Relaxed crystal structures

Lu2Pd2In (P4/mbm), relaxed in r2SCAN:
{"group": "P4/mbm", "cell": {"a": 7.625, "c": 3.576}, "sites": [["Lu", "4g", 0.1718, 0.6718, 0], ["Pd", "4h", 0.3714, 0.8714, 0.5], ["In", "2b", 0, 0, 0.5]]}

Lu2Au2In (P42/mnm), relaxed in r2SCAN:
{"group": "P4_2/mnm", "cell": {"a": 7.815, "c": 7.234}, "sites": [["Lu", "4f", 0.3393, 0.3393, 0], ["Lu", "4g", 0.1747, 0.8253, 0], ["Au", "8j", 0.1299, 0.1299, 0.2359], ["In", "4d", 0, 0.5, 0.25]]}

Lu2Ni2In (Cmmm), relaxed in r2SCAN:
{"group": "Cmmm", "cell": {"a": 3.821, "b": 13.961, "c": 3.568}, "sites": [["Lu", "4j", 0, 0.3609, 0.5], ["Ni", "4i", 0, 0.1987, 0], ["In", "2a", 0, 0, 0]]}

Lu2Au2Al (P4/mbm), relaxed in r2SCAN:
{"group": "P4/mbm", "cell": {"a": 7.497, "c": 3.785}, "sites": [["Lu", "4g", 0.1687, 0.6687, 0], ["Au", "4h", 0.3652, 0.8652, 0.5], ["Al", "2b", 0, 0, 0.5]]}

Lu2MnAu2 (P4/mbm), relaxed in r2SCAN:
{"group": "P4/mbm", "cell": {"a": 7.667, "c": 3.697}, "sites": [["Lu", "4g", 0.167, 0.667, 0], ["Au", "4h", 0.365, 0.865, 0.5], ["Mn", "2b", 0, 0, 0.5]]}

Lu2MnPd2 (Immm), relaxed in r2SCAN:
{"group": "Immm", "cell": {"a": 4.359, "b": 5.651, "c": 8.14}, "sites": [["Lu", "4j", 0.5, 0, 0.2985], ["Pd", "4h", 0, 0.2373, 0.5], ["Mn", "2a", 0, 0, 0]]}

Lu2MnPd2 (P4/mbm), relaxed in r2SCAN:
{"group": "P4/mbm", "cell": {"a": 7.308, "c": 3.788}, "sites": [["Lu", "4g", 0.1707, 0.6707, 0], ["Mn", "2b", 0, 0, 0.5], ["Pd", "4h", 0.3659, 0.8659, 0.5]]}

Lu2MnPt2 (Immm), relaxed in r2SCAN:
{"group": "Immm", "cell": {"a": 4.337, "b": 5.644, "c": 8.134}, "sites": [["Lu", "4j", 0.5, 0, 0.3007], ["Pt", "4h", 0, 0.2389, 0.5], ["Mn", "2a", 0, 0, 0]]}

Lu2MnPt2 (Immm), relaxed in PBEsol:
{"group": "Immm", "cell": {"a": 4.262, "b": 5.526, "c": 8.158}, "sites": [["Lu", "4j", 0.5, 0, 0.3013], ["Pt", "4h", 0, 0.2416, 0.5], ["Mn", "2a", 0, 0, 0]]}

Lu2MnPt2 (P4/mbm), relaxed in r2SCAN:
{"group": "P4/mbm", "cell": {"a": 7.269, "c": 3.823}, "sites": [["Lu", "4g", 0.1668, 0.6668, 0], ["Mn", "2b", 0, 0, 0.5], ["Pt", "4h", 0.3616, 0.8616, 0.5]]}

Lu2ScAu2 (P4/mbm), relaxed in r2SCAN:
{"group": "P4/mbm", "cell": {"a": 7.857, "c": 3.692}, "sites": [["Lu", "4g", 0.1621, 0.6621, 0], ["Au", "4h", 0.363, 0.863, 0.5], ["Sc", "2b", 0, 0, 0.5]]}

Lu2ScAu2 (P4/mbm), relaxed in LDA:
{"group": "P4/mbm", "cell": {"a": 7.734, "c": 3.569}, "sites": [["Lu", "4g", 0.1637, 0.6637, 0], ["Au", "4h", 0.3648, 0.8648, 0.5], ["Sc", "2b", 0, 0, 0.5]]}

Lu2MnPt2 (C2/c), relaxed in r2SCAN:
{"group": "C2/c", "cell": {"a": 9.755, "b": 5.39, "c": 7.854, "beta": 105.36}, "sites": [["Lu", "8f", 0.3516, 0.1466, 0.3491], ["Pt", "8f", 0.1309, 0.1332, 0.0022], ["Mn", "4e", 0, 0.1652, 0.25]]}

Lu2MnPt2 (Cmmm), relaxed in r2SCAN:
{"group": "Cmmm", "cell": {"a": 4.205, "b": 14.072, "c": 3.576}, "sites": [["Lu", "4j", 0, 0.361, 0.5], ["Pt", "4i", 0, 0.1827, 0], ["Mn", "2a", 0, 0, 0]]}

Lu2MnPt2 (Cmce), relaxed in r2SCAN:
{"group": "Cmce", "cell": {"a": 5.669, "b": 9.2, "c": 7.655}, "sites": [["Lu", "8f", 0, 0.1588, 0.4038], ["Pt", "8e", 0.25, 0.3972, 0.25], ["Mn", "4a", 0, 0, 0]]}

Lu2MnPd2 (Cmce), relaxed in r2SCAN:
{"group": "Cmce", "cell": {"a": 5.671, "b": 9.204, "c": 7.712}, "sites": [["Lu", "8f", 0, 0.1598, 0.4019], ["Pd", "8e", 0.25, 0.3976, 0.25], ["Mn", "4a", 0, 0, 0]]}
